Relaxed structures from a DFT study of these cases:
- an O vacancy near the interface of amorphous Al2O3 on amorphous In3GaZn2O8
- an O vacancy with 2 N in place of 2 O beside it near the interface of amorphous Al2O3 on amorphous In3GaZn2O8

They can include metastable forms and reference structures, such as a clean host or a free molecule. Learned potentials proposed many of the starting structures, and made any amorphous part.

A periodic cell (Al52Ga10In30N2O155Zn20, charge +4, net moment 2 μB), relaxed in r2SCAN:
269
Lattice="11 0 0 0 11 0 0 0 26.1985" pbc="T T T"
O 7.553 9.469 0.249
O 0.329 10.037 0.211
In 8.227 3.518 0.402
O 5.428 7.115 0.388
In 2.547 3.697 0.627
Zn 3.631 0.29 0.741
Zn 6.967 0.241 0.8
O 9.174 5.197 0.98
Ga 5.696 5.265 0.99
O 6.03 3.22 1.124
In 3.426 7.413 1.117
In 9.406 9.095 1.077
O 1.299 7.707 1.175
O 3.833 5.182 1.398
In 0.062 6.002 1.415
Zn 0.053 2.392 1.624
O 9.191 2.219 1.678
O 3.268 9.635 1.716
O 3.296 1.998 1.877
Zn 1.336 9.701 1.96
O 1.031 3.943 2.28
O 5.837 0.101 2.397
O 9.421 7.474 2.39
O 8.835 10.527 2.542
O 0.854 0.757 2.55
In 5.337 2.116 2.74
O 6.483 5.681 2.685
Zn 8.416 5.729 2.698
O 3.957 7.213 3.163
Ga 2.33 1.522 3.439
Zn 4.081 5.132 3.392
Ga 10.303 0.084 3.494
Zn 8.868 2.717 3.495
In 4.267 9.441 3.542
O 0.532 6.471 3.617
O 0.199 9.412 3.605
O 7.16 1.958 3.901
O 9.402 4.497 3.998
Ga 10.166 7.708 4.088
In 7.239 10.682 4.092
O 4.675 3.475 4.184
Zn 2.287 7.073 4.231
O 6.119 8.914 4.219
O 3.509 0.333 4.25
In 0.601 4.396 4.321
In 6.33 6.863 4.534
O 10.053 1.508 4.597
O 2.613 5.252 4.817
O 1.752 2.534 4.878
O 8.484 7.084 4.972
O 2.897 8.675 5.16
Zn 1.136 9.458 5.319
O 8.823 10.157 5.511
In 6.304 2.842 5.587
O 6.787 4.955 5.669
O 6.308 0.499 5.935
O 10.791 8.071 5.887
Zn 4.272 0.488 5.993
In 8.893 5.001 6.029
In 3.129 3.822 6.132
O 0.033 4.764 6.347
O 5.117 6.894 6.271
In 9.116 1.034 6.42
Zn 1.157 1.507 6.472
O 4.513 2.345 6.615
In 8.805 8.381 6.731
O 8.128 2.944 6.754
O 1.265 10.584 6.823
Zn 0.311 6.521 7.041
In 3.782 8.215 7.029
Zn 5.793 5.414 7.296
O 10.633 1.678 7.62
O 4.255 10.278 7.581
O 2.09 2.8 7.699
O 9.28 6.431 7.661
O 7.082 8.76 7.819
O 1.685 7.726 7.854
In 6.367 10.77 7.932
O 4.126 4.661 8.1
Ga 0.852 9.441 8.161
O 8.279 0.529 8.316
In 3.979 2.505 8.668
In 7.742 2.727 8.829
O 10.105 9.193 8.833
O 5.906 1.653 8.975
In 0.346 3.016 8.962
O 6.769 4.836 8.963
O 4.239 7.941 9.127
Zn 8.604 5.578 9.272
In 6.385 7.985 9.567
O 9.423 3.806 9.693
In 3.817 10.079 9.727
Zn 2.191 7.442 9.763
O 1.715 9.656 9.801
O 3.162 1.093 10.028
In 9.273 10.969 10.023
In 4.756 5.182 10.052
O 5.948 9.993 10.171
Ga 10.085 8.028 10.344
O 1.681 3.636 10.428
O 8.38 7.248 10.38
O 10.761 1.352 10.495
O 0.44 6.853 10.599
Zn 1.401 0.387 10.688
O 4.614 3.222 10.725
O 7.977 1.549 10.843
Zn 6.02 1.818 11
O 3.112 6.268 11.036
O 5.895 6.578 11.173
Ga 2.954 2.632 11.464
O 9.789 9.466 11.57
In 9.482 2.7 11.716
In 1.35 5.25 11.78
O 3.634 9.459 11.904
Zn 5.535 10.219 12.116
Zn 7.535 7.21 12.16
In 4.336 7.445 12.324
O 2.081 1.206 12.367
O 10.619 4.192 12.533
O 5.341 1.027 12.655
O 2.967 4.031 12.711
O 6.159 8.579 12.889
N 7.574 3.331 12.975
Ga 9.953 8.93 13.348
O 10.075 1.501 13.504
Ga 0.921 1.433 13.717
O 8.599 7.666 13.672
O 0.664 8.368 13.701
In 2.491 9.567 13.669
N 7.267 2.826 14.117
O 3.329 7.622 14.056
Al 10.964 4.237 14.24
O 1.099 5.572 14.152
Ga 5.976 1.351 14.31
Zn 2.933 4.1 14.497
In 7.104 8.854 14.715
O 1.296 10.957 14.712
O 1.096 2.945 14.776
Al 0.866 7.108 14.945
O 9.453 9.881 14.918
O 6.609 10.811 15.106
O 9.584 4.402 15.314
In 9.47 0.951 15.403
Al 7.871 3.963 15.434
O 7.284 5.635 15.561
O 3.204 9.521 15.737
O 10.315 7.305 15.847
O 4.024 5.894 15.932
Al 3.658 7.75 15.887
O 5.327 1.737 16.036
O 5.689 7.809 15.994
Al 8.78 6.51 16.246
O 1.948 7.071 16.305
O 3.031 3.638 16.36
Al 9.923 8.971 16.406
Al 1.935 10.57 16.4
Al 5.685 5.967 16.454
Al 1.3 2.728 16.665
O 8.203 8.268 16.714
O 10.514 2.204 16.763
Al 2.424 5.399 16.795
Al 6.381 0.471 16.912
O 8.202 0.566 16.963
O 2.117 1.216 16.975
O 0.756 4.478 17.008
O 0.377 9.773 17.025
Al 4.549 2.954 17.081
O 8.036 3.243 17.083
Al 9.983 3.94 17.209
O 5.694 4.293 17.244
O 8.974 5.429 17.634
Al 6.538 8.319 17.592
O 5.668 9.986 17.603
O 3.994 7.838 17.945
O 6.614 6.457 18.01
Al 7.272 4.669 18.059
O 2.635 10.267 18.247
Al 8.267 1.777 18.303
Al 4.176 9.504 18.432
O 2.715 5.421 18.54
O 6.512 1.462 18.556
O 4.047 2.197 18.564
Al 2.503 1.173 18.844
O 1.335 2.734 18.827
Al 0.924 9.609 18.785
O 9.706 3.32 18.995
Al 2.931 7.065 19.144
O 1.408 7.937 19.22
Al 1.411 4.477 19.278
O 6.858 8.515 19.32
O 10.231 9.067 19.299
O 0.828 0.318 19.514
O 9.303 0.895 19.451
Al 10.812 1.922 19.534
O 0.067 5.582 19.479
O 7.488 4.705 19.814
Al 7.253 6.819 19.772
Al 5.163 1.655 19.888
Al 9.405 4.96 19.942
Al 10.711 7.36 19.913
O 8.972 6.759 20.041
O 4.532 9.41 20.18
Al 9.431 10.314 20.249
O 3.401 0.838 20.454
Al 6.315 9.731 20.532
O 3.543 6.767 20.774
O 5.934 0.448 21.027
O 5.895 2.894 21.002
O 1.959 4.311 21
O 6.03 6.374 20.963
O 7.989 9.979 21.077
O 0.396 1.984 21.248
Al 6.166 4.621 21.352
O 1.889 9.773 21.405
Al 0.881 0.25 21.453
Al 3.609 10.299 21.465
O 9.855 4.584 21.616
O 0.139 7.372 21.63
O 10.342 10.473 21.733
Al 2.975 5.493 21.839
Al 4.926 7.499 21.839
Al 1.353 3.092 22.142
O 6.143 8.798 22.113
Al 6.594 1.677 22.227
O 4.405 4.577 22.346
Al 1.63 8.163 22.409
Al 0.085 5.75 22.561
O 3.521 8.501 22.624
O 8.208 2.328 22.685
Al 7.608 9.563 22.735
O 7.192 4.859 22.84
O 1.868 6.34 22.898
O 2.737 2.397 23.009
Al 8.837 4.13 23.01
O 4.049 10.983 23.142
O 1.033 0.415 23.341
O 0.633 4.073 23.36
Al 10.448 10.026 23.426
O 7.061 0.101 23.508
Al 4.162 3.287 23.509
O 9.01 8.897 23.536
O 5.057 6.759 23.59
O 5.588 2.252 23.656
O 9.733 5.861 23.743
Al 2.663 0.814 23.817
O 0.723 8.829 23.869
Al 6.465 5.825 24.153
Al 8.586 1.547 24.259
Al 4.073 8.1 24.257
Al 5.432 10.928 24.293
Al 9.198 7.352 24.449
O 9.872 0.354 24.567
O 9.364 3.343 24.631
O 7.471 7.149 24.807
O 5.338 9.221 24.845
Al 0.085 3.813 24.997
O 3.996 3.338 25.279
Al 0.556 0.57 25.385
O 2.76 8.011 25.365
O 2.371 0.476 25.481
O 6.424 4.64 25.469
O 7.457 1.796 25.626
Al 5.685 2.588 25.577
Al 0.97 8.383 25.635
O 5.187 0.788 25.834
O 10.237 7.714 25.812
Al 6.494 8.263 25.812
O 0.557 2.303 25.867
O 0.995 4.944 25.985

A periodic cell (Al52Ga10In30N2O155Zn20, charge +1, net moment 1 μB), relaxed in r2SCAN:
269
Lattice="11 0 0 0 11 0 0 0 26.1985" pbc="T T T"
O 1.016 4.906 0.025
O 0.409 10.123 0.207
In 8.33 3.459 0.32
O 7.572 9.402 0.255
In 2.574 3.585 0.643
O 5.607 7.031 0.627
Zn 3.611 0.262 0.726
Zn 6.918 0.152 0.827
O 9.253 5.141 1.022
Ga 5.735 5.123 1.072
In 3.527 7.36 1.13
In 9.446 9.205 1.105
O 5.968 3.08 1.166
O 1.393 7.802 1.208
In 10.992 6.244 1.333
O 3.845 5.113 1.414
Zn 0.063 2.247 1.595
O 9.2 2.188 1.676
O 3.32 9.601 1.681
O 3.337 1.905 1.827
Zn 1.378 9.742 2.02
O 9.425 7.509 2.377
O 5.882 10.932 2.479
O 0.867 0.645 2.638
O 1.322 3.366 2.605
O 8.845 10.512 2.63
Zn 8.466 5.688 2.709
In 5.268 1.988 2.804
O 6.551 5.51 2.76
O 4.029 7.145 3.194
Ga 2.238 1.722 3.447
Zn 3.999 5.034 3.408
Zn 8.84 2.658 3.481
O 0.542 6.397 3.543
In 4.274 9.548 3.502
Ga 10.328 0.004 3.616
O 0.224 9.341 3.7
O 7.129 1.924 3.886
O 9.398 4.437 4.006
Ga 10.181 7.653 4.097
O 3.638 0.529 4.152
O 4.637 3.416 4.205
In 7.224 10.667 4.2
In 0.558 4.329 4.346
Zn 2.339 7.042 4.266
In 6.275 6.735 4.494
O 10.031 1.489 4.625
O 5.923 8.931 4.634
O 2.528 5.184 4.805
O 8.421 7.072 4.898
O 2.943 8.724 5.086
O 1.743 2.359 5.162
Zn 1.148 9.32 5.467
O 8.847 10.137 5.523
In 6.323 2.83 5.606
O 6.774 4.894 5.773
Zn 4.273 0.716 5.947
O 10.771 7.935 5.902
O 6.333 0.584 5.974
In 8.855 4.934 6.037
O 4.988 6.649 6.147
In 3.019 3.818 6.219
O 10.971 4.662 6.364
In 9.194 1.025 6.471
In 4.542 8.563 6.571
O 4.54 2.505 6.738
O 8.212 2.903 6.743
In 8.699 8.372 6.715
Zn 1.3 1.261 6.826
Zn 0.163 6.393 7.127
O 1.255 10.31 7.064
Zn 5.712 5.342 7.413
O 4.275 10.453 7.432
O 9.12 6.453 7.578
O 6.767 8.694 7.632
O 10.659 1.442 7.923
O 2.061 2.781 7.875
In 6.325 10.839 8.019
O 3.886 4.809 8.053
O 8.26 0.475 8.275
O 1.374 7.298 8.266
Ga 0.798 9.069 8.355
O 4.043 8.08 8.657
O 9.917 9.164 8.694
In 4.034 2.684 8.826
In 7.85 2.78 8.845
O 5.966 1.74 8.946
O 6.817 4.715 8.978
In 0.386 3.131 9.079
Zn 8.569 5.666 9.24
In 3.067 6.292 9.278
O 9.561 4.024 9.438
In 6.052 7.895 9.491
In 3.595 9.984 9.551
In 9.729 0.242 9.686
O 3.28 0.979 9.774
O 1.433 9.802 9.961
O 5.752 9.911 10.06
O 7.938 7.296 10.284
Ga 9.47 8.321 10.328
O 1.88 4.186 10.416
O 5.027 6.372 10.536
O 10.953 1.62 10.631
O 8.055 1.696 10.704
Zn 1.716 0.909 10.785
O 4.719 3.225 10.777
Zn 5.976 1.543 10.883
Zn 6.025 4.694 10.885
O 10.729 7.202 10.921
O 2.371 6.828 11.188
Zn 1.313 8.444 11.378
O 9.617 9.844 11.397
In 0.683 5.507 11.552
Ga 3.186 3.51 11.81
O 3.462 9.515 11.79
Zn 5.424 9.851 12.044
In 9.303 2.321 12.169
Zn 7.532 6.856 12.231
O 2.329 1.953 12.355
O 10.48 3.987 12.431
N 7.25 4.957 12.432
O 5.572 0.728 12.528
In 4.085 6.713 12.495
O 5.87 8.037 12.763
O 3.811 4.739 12.94
Ga 9.947 9.359 13.213
O 8.606 8.04 13.313
O 10.404 1.061 13.415
O 0.712 8.65 13.373
Ga 1.153 1.59 13.695
O 0.889 5.777 13.659
In 2.797 9.636 13.707
Ga 6.337 1.337 14.061
N 7.883 2.45 14.062
Al 7.839 4.342 14.146
Al 10.976 4.37 14.083
O 3.055 7.582 14.095
In 7.009 8.56 14.53
O 1.746 0.132 14.605
Al 1.073 7.21 14.63
O 0.948 3.075 14.748
O 9.461 4.792 14.828
O 6.534 10.555 14.781
O 9.532 10.044 14.898
O 7.238 5.678 15.246
In 9.254 1.161 15.296
O 10.401 7.34 15.514
O 5.422 1.61 15.816
O 3.239 9.426 15.798
Al 8.984 6.233 15.91
O 4.107 5.863 16.018
Al 3.617 7.622 15.956
O 5.696 7.737 15.953
O 1.893 6.846 16.174
Al 9.95 8.923 16.203
Al 1.982 10.571 16.341
Al 6.254 0.133 16.442
O 3.014 3.517 16.405
Al 5.796 5.863 16.36
Al 1.3 2.748 16.535
O 8.28 8.162 16.539
O 10.45 2.166 16.704
Al 2.535 5.221 16.674
Al 4.607 2.878 16.849
O 7.953 0.419 16.877
O 2.032 1.199 16.946
O 0.426 9.721 16.918
O 5.839 4.165 17.114
O 0.653 4.352 17.141
O 8.939 5.223 17.393
O 5.625 9.836 17.429
Al 9.879 3.677 17.483
Al 6.679 8.239 17.475
O 8.134 2.937 17.868
O 3.865 7.797 17.887
O 6.668 6.401 17.957
Al 7.343 4.513 18.056
O 2.681 10.312 18.224
Al 4.172 9.434 18.349
Al 8.025 1.292 18.408
O 4.322 1.996 18.362
O 2.594 5.353 18.461
Al 2.615 1.198 18.72
Al 0.897 9.654 18.684
O 1.502 2.627 18.912
Al 2.75 6.995 18.982
Al 1.164 4.433 19.091
O 6.563 0.621 19.168
O 1.386 8.049 19.216
O 6.943 8.552 19.226
O 10.234 3.541 19.28
O 10.208 9.12 19.276
O 9.407 0.935 19.439
O 0.07 5.793 19.509
O 0.851 0.232 19.6
Al 10.964 1.902 19.604
Al 7.284 6.815 19.708
O 7.577 4.798 19.847
Al 5.154 1.568 19.905
Al 10.726 7.482 19.971
Al 9.497 5.078 20.096
O 8.978 6.852 20.148
O 4.614 9.39 20.142
Al 6.463 9.995 20.293
Al 9.549 10.375 20.282
O 3.458 0.929 20.374
O 3.485 6.814 20.57
O 5.98 2.87 20.91
O 1.855 4.372 20.949
O 5.979 6.414 20.869
O 8.043 10.208 21.097
O 0.47 1.924 21.344
Al 6.168 4.669 21.302
Al 4.874 7.788 21.306
O 5.645 0.387 21.39
Al 0.996 0.204 21.5
Al 3.869 10.535 21.471
O 2.164 9.869 21.578
Al 3.011 5.518 21.658
O 0.25 7.435 21.68
O 9.858 4.668 21.794
O 10.476 10.373 21.761
O 6.234 8.777 21.953
Al 1.437 3.117 22.122
Al 6.488 1.736 22.244
O 4.42 4.56 22.185
Al 1.796 8.174 22.426
Al 0.257 5.767 22.628
O 3.703 8.275 22.617
O 8.182 2.13 22.716
Al 7.642 9.479 22.653
O 7.227 4.767 22.818
O 2.845 2.373 22.949
Al 8.786 3.856 22.945
O 2.022 6.336 22.861
O 4.046 10.894 23.302
O 1.049 0.427 23.447
O 0.807 4.07 23.413
Al 10.515 9.947 23.449
Al 4.183 3.389 23.507
O 9.06 8.816 23.486
O 5.631 2.364 23.672
O 7.097 10.916 23.658
Al 2.705 0.849 23.864
O 0.834 8.819 23.905
O 10.238 5.959 24.055
O 5.068 6.346 24.078
Al 8.381 1.154 24.238
Al 4.167 7.79 24.232
Al 6.61 5.661 24.253
Al 5.439 10.668 24.371
Al 9.345 7.348 24.505
O 9.848 0.245 24.568
O 9.356 3.497 24.594
O 5.408 8.975 24.845
O 7.635 7.006 24.862
Al 0.043 4.04 24.987
Al 0.55 0.658 25.323
O 4.024 3.33 25.28
O 2.852 7.957 25.378
O 2.372 0.668 25.538
Al 5.698 2.523 25.6
O 6.596 4.487 25.581
O 7.476 1.701 25.653
Al 1.095 8.47 25.67
O 5.222 0.67 25.826
O 0.45 2.383 25.843
Al 6.586 8.092 25.848
O 10.306 7.83 25.907

A periodic cell (Al52Ga10In30N2O155Zn20, charge -1, net moment 1 μB), relaxed in r2SCAN:
269
Lattice="11 0 0 0 11 0 0 0 26.1985" pbc="T T T"
O 7.541 9.465 0.245
O 0.349 10.067 0.197
In 8.228 3.498 0.424
O 5.538 7.138 0.623
In 2.547 3.702 0.661
Zn 6.967 0.234 0.84
Zn 3.619 0.329 0.799
O 9.225 5.166 0.991
Ga 5.718 5.243 1.051
In 3.458 7.422 1.1
In 9.397 9.102 1.096
O 5.965 3.162 1.158
O 1.309 7.714 1.158
O 3.845 5.182 1.418
In 0.084 6.007 1.431
Zn 0.037 2.394 1.639
O 9.171 2.225 1.735
O 3.276 9.644 1.722
O 3.277 2.014 1.947
Zn 1.345 9.729 1.941
O 1.042 3.929 2.295
O 5.827 0.094 2.419
O 9.401 7.469 2.395
O 8.824 10.542 2.546
O 0.853 0.776 2.585
O 6.519 5.576 2.747
Zn 8.451 5.692 2.712
In 5.314 2.106 2.817
O 3.945 7.212 3.151
Zn 4.108 5.136 3.428
Ga 10.296 0.088 3.51
Ga 2.316 1.525 3.522
O 0.18 9.409 3.546
Zn 8.854 2.713 3.567
O 0.524 6.465 3.591
In 4.292 9.425 3.551
O 7.147 1.947 3.933
O 9.425 4.49 4.012
Ga 10.152 7.698 4.103
In 7.245 10.682 4.138
Zn 2.277 7.06 4.209
O 6.156 8.882 4.196
O 3.533 0.332 4.268
O 4.678 3.481 4.255
In 0.62 4.385 4.336
O 10.066 1.499 4.631
In 6.391 6.825 4.56
O 2.615 5.247 4.809
O 1.755 2.522 4.986
O 8.506 7.091 4.994
O 2.912 8.651 5.136
Zn 1.167 9.46 5.231
O 8.833 10.155 5.539
In 6.346 2.803 5.677
O 6.846 4.907 5.689
O 6.296 0.47 5.943
O 10.829 8.096 5.851
Zn 4.267 0.464 6.044
In 8.931 4.962 6.084
In 3.157 3.844 6.178
O 0.065 4.779 6.32
O 5.179 6.848 6.269
In 9.278 0.994 6.514
Zn 1.24 1.561 6.719
O 4.515 2.323 6.672
O 8.255 2.873 6.718
O 1.269 10.625 6.699
In 8.81 8.397 6.795
Zn 0.333 6.532 7.046
In 3.773 8.106 7.009
Zn 5.944 5.451 7.392
O 4.334 10.139 7.499
O 9.359 6.477 7.624
O 1.69 7.71 7.849
O 2.129 2.899 7.864
O 4.133 4.748 7.944
In 6.454 10.686 7.912
O 10.71 1.519 7.951
O 7.088 8.669 7.985
Ga 0.856 9.45 8.022
O 8.346 0.463 8.332
O 10.085 9.25 8.64
In 4.155 2.577 8.759
O 7.04 4.741 8.807
O 6.064 1.637 8.937
In 7.918 2.778 8.855
O 4.191 7.82 9.105
Zn 8.766 5.588 9.245
In 0.547 3.007 9.3
O 9.66 3.886 9.572
In 3.792 10.011 9.594
O 1.672 9.733 9.654
In 9.789 0.283 9.849
O 3.417 1.009 9.831
In 3.833 5.623 9.789
In 6.291 7.921 9.805
Zn 1.809 7.833 9.985
Ga 9.775 8.252 10.217
O 5.846 9.985 10.292
O 0.056 6.976 10.415
O 8.248 7.215 10.383
O 4.599 3.607 10.57
O 1.973 4.161 10.569
O 0.309 1.386 10.661
O 8.223 1.597 10.746
Zn 6.309 1.032 10.766
O 5.502 6.307 10.967
Zn 2.021 0.613 11.075
O 2.658 6.673 11.256
O 9.765 9.677 11.407
Zn 5.986 4.435 11.677
In 0.832 5.551 11.699
O 3.201 10.042 11.84
Ga 3.246 3.42 11.885
Zn 8.071 6.41 12.193
In 8.985 2.752 12.264
Zn 5.132 10.094 12.313
O 5.525 0.989 12.504
O 2.423 1.946 12.537
O 10.656 3.984 12.475
N 7.676 4.595 12.519
In 4.234 6.692 12.745
O 4.22 4.601 12.934
O 5.579 8.336 12.918
Ga 9.886 9.196 13.215
O 8.538 7.873 13.341
O 10.191 1.312 13.37
Ga 0.985 1.612 13.625
O 0.55 8.492 13.62
In 2.444 9.49 13.645
O 0.908 5.736 13.827
Ga 6.226 1.401 14.128
O 2.998 7.531 14.147
Al 10.96 4.327 14.174
N 7.757 2.438 14.305
Al 7.801 4.288 14.336
O 1.458 0.088 14.549
In 6.93 8.563 14.485
O 0.935 3.033 14.797
Al 0.922 7.168 14.807
O 9.4 10.001 14.837
O 6.426 10.574 14.761
O 9.454 4.724 14.991
In 9.192 1.133 15.278
O 7.196 5.666 15.347
O 10.29 7.299 15.681
O 3.065 9.425 15.767
O 5.309 1.59 15.885
O 4.027 5.866 16.016
Al 8.893 6.22 16.021
Al 3.538 7.65 15.969
O 5.613 7.734 15.952
Al 9.821 8.946 16.212
O 1.83 6.863 16.288
Al 1.829 10.587 16.258
Al 6.181 0.117 16.438
O 2.956 3.517 16.447
Al 5.708 5.873 16.404
Al 1.25 2.722 16.561
O 8.164 8.195 16.559
O 10.395 2.129 16.728
Al 2.472 5.214 16.701
O 7.887 0.36 16.892
O 2.007 1.176 16.927
Al 4.527 2.864 16.9
O 0.296 9.756 16.918
O 0.593 4.351 17.128
O 5.742 4.169 17.158
Al 9.806 3.659 17.443
O 5.518 9.84 17.426
O 8.863 5.222 17.509
Al 6.572 8.259 17.474
O 8.051 2.923 17.843
O 3.803 7.805 17.901
O 6.574 6.415 17.975
Al 7.249 4.486 18.088
O 2.59 10.309 18.262
Al 7.945 1.278 18.395
O 4.236 2.009 18.422
Al 4.079 9.446 18.365
O 2.538 5.343 18.485
Al 2.547 1.181 18.726
Al 0.817 9.67 18.672
O 1.428 2.615 18.875
Al 2.66 7.001 18.972
Al 1.088 4.428 19.076
O 6.474 0.64 19.165
O 10.174 3.539 19.236
O 1.297 8.058 19.193
O 6.843 8.571 19.23
O 10.125 9.14 19.278
O 9.324 0.952 19.439
O 0.01 5.807 19.471
O 0.754 0.237 19.6
Al 10.886 1.904 19.587
Al 7.187 6.834 19.703
O 7.472 4.792 19.86
Al 10.637 7.492 19.931
Al 5.075 1.587 19.961
Al 9.414 5.085 19.991
O 8.894 6.853 20.075
O 4.53 9.409 20.151
Al 6.378 10.024 20.284
Al 9.481 10.4 20.287
O 3.349 0.948 20.418
O 3.389 6.841 20.574
O 1.795 4.369 20.934
O 5.894 6.434 20.874
O 5.904 2.877 20.965
O 7.962 10.242 21.078
O 0.417 1.933 21.327
Al 6.108 4.678 21.319
Al 4.795 7.814 21.307
O 5.564 0.407 21.385
Al 0.935 0.219 21.5
Al 3.787 10.546 21.488
O 0.131 7.465 21.647
O 2.077 9.867 21.569
O 9.813 4.668 21.662
Al 2.916 5.541 21.659
O 10.397 10.421 21.774
O 6.152 8.817 21.968
Al 1.356 3.136 22.112
O 4.337 4.605 22.204
Al 6.485 1.715 22.307
Al 1.686 8.188 22.406
Al 0.094 5.783 22.55
O 3.607 8.296 22.608
O 8.148 2.301 22.695
Al 7.535 9.597 22.662
O 7.156 4.874 22.831
O 1.868 6.338 22.836
O 2.749 2.439 23.014
Al 8.79 4.102 22.991
O 3.974 10.943 23.305
O 0.621 4.073 23.364
O 1.012 0.439 23.465
Al 4.123 3.432 23.523
O 8.941 8.901 23.488
Al 10.413 9.994 23.461
O 7.006 0.092 23.578
O 5.569 2.418 23.689
O 9.796 5.898 23.797
Al 2.648 0.89 23.905
O 0.721 8.821 23.875
O 4.956 6.414 24.097
Al 4.104 7.89 24.228
Al 8.52 1.505 24.268
Al 6.509 5.751 24.25
Al 9.199 7.381 24.441
Al 5.395 10.787 24.365
O 9.809 0.325 24.578
O 9.311 3.357 24.609
O 5.348 9.082 24.828
O 7.506 7.103 24.858
Al 0.035 3.855 24.989
O 3.978 3.382 25.304
Al 0.523 0.609 25.363
O 2.776 8.03 25.353
O 2.344 0.645 25.583
Al 5.657 2.574 25.598
O 6.554 4.58 25.577
Al 0.985 8.401 25.635
O 7.439 1.772 25.662
O 5.165 0.758 25.83
O 10.224 7.779 25.808
Al 6.508 8.202 25.848
O 0.424 2.328 25.872
O 0.998 4.942 25.994
